Relaxed point defects in V2GeN (P63/mmc)

Each is one defect in a periodic cell, named by the atoms that it adds and removes. Nearby atoms may have rearranged, and its site needn't be the most stable one. Unless it was free, the lattice is the bulk crystal's, which may come from another functional.

One N vacancy (Ge24N23V48), relaxed in PBEsol:
95
Lattice="-8.8674 -5.1196 0 8.8674 -5.1196 0 0 0 12.0161" pbc="T T T"
N -1.47 -7.694 0
N 1.47 -7.694 0
N -5.928 -5.12 0
N -2.956 -5.12 0
N 0 -5.12 0
N 2.956 -5.12 0
N 5.928 -5.12 0
N -4.434 -2.56 0
N 4.434 -2.56 0
N -1.47 -2.545 0
N 1.47 -2.545 0
V -2.951 -6.827 1.024
V 0 -6.844 1.022
V 2.951 -6.827 1.024
V -7.412 -4.279 1.032
V -4.437 -4.27 1.024
V -1.48 -4.262 1.024
V 1.48 -4.262 1.024
V 4.437 -4.27 1.024
V 7.412 -4.279 1.032
V -2.94 -1.698 1.022
V 0 -1.681 1.032
V 2.94 -1.698 1.022
Ge 0 -8.536 3.008
Ge -4.431 -5.977 3.003
Ge -1.476 -5.969 3.003
Ge 1.476 -5.969 3.003
Ge 4.431 -5.977 3.003
Ge -5.921 -3.419 2.999
Ge -2.96 -3.413 3.003
Ge 0 -3.402 2.999
Ge 2.96 -3.413 3.003
Ge 5.921 -3.419 2.999
Ge -1.475 -0.852 3.008
Ge 1.475 -0.852 3.008
V -2.955 -6.827 4.983
V 0 -6.826 4.98
V 2.955 -6.827 4.983
V -7.39 -4.266 4.973
V -4.435 -4.266 4.983
V -1.477 -4.265 4.983
V 1.477 -4.265 4.983
V 4.435 -4.266 4.983
V 7.39 -4.266 4.973
V -2.956 -1.707 4.98
V 0 -1.706 4.973
V 2.956 -1.707 4.98
N -1.477 -7.68 6.008
N 1.477 -7.68 6.008
N -5.913 -5.12 6.008
N -2.956 -5.12 6.008
N 0 -5.12 6.008
N 2.956 -5.12 6.008
N 5.913 -5.12 6.008
N -4.434 -2.56 6.008
N -1.477 -2.559 6.008
N 1.477 -2.559 6.008
N 4.434 -2.56 6.008
N 0 0 6.008
V 0 -8.533 7.044
V -4.435 -5.973 7.033
V -1.477 -5.974 7.033
V 1.477 -5.974 7.033
V 4.435 -5.973 7.033
V -5.911 -3.413 7.036
V -2.955 -3.412 7.033
V 0 -3.414 7.036
V 2.955 -3.412 7.033
V 5.911 -3.413 7.036
V -1.478 -0.853 7.044
V 1.478 -0.853 7.044
Ge -2.96 -6.826 9.013
Ge 0 -6.837 9.018
Ge 2.96 -6.826 9.013
Ge -7.392 -4.268 9.008
Ge -4.431 -4.263 9.013
Ge -1.476 -4.27 9.013
Ge 1.476 -4.27 9.013
Ge 4.431 -4.263 9.013
Ge 7.392 -4.268 9.008
Ge -2.946 -1.701 9.018
Ge 0 -1.703 9.008
Ge 2.946 -1.701 9.018
V 0 -8.558 10.984
V -4.437 -5.969 10.992
V -1.48 -5.978 10.992
V 1.48 -5.978 10.992
V 4.437 -5.969 10.992
V -5.927 -3.422 10.994
V -2.951 -3.412 10.992
V 0 -3.395 10.994
V 2.951 -3.412 10.992
V 5.927 -3.422 10.994
V -1.456 -0.84 10.984
V 1.456 -0.84 10.984
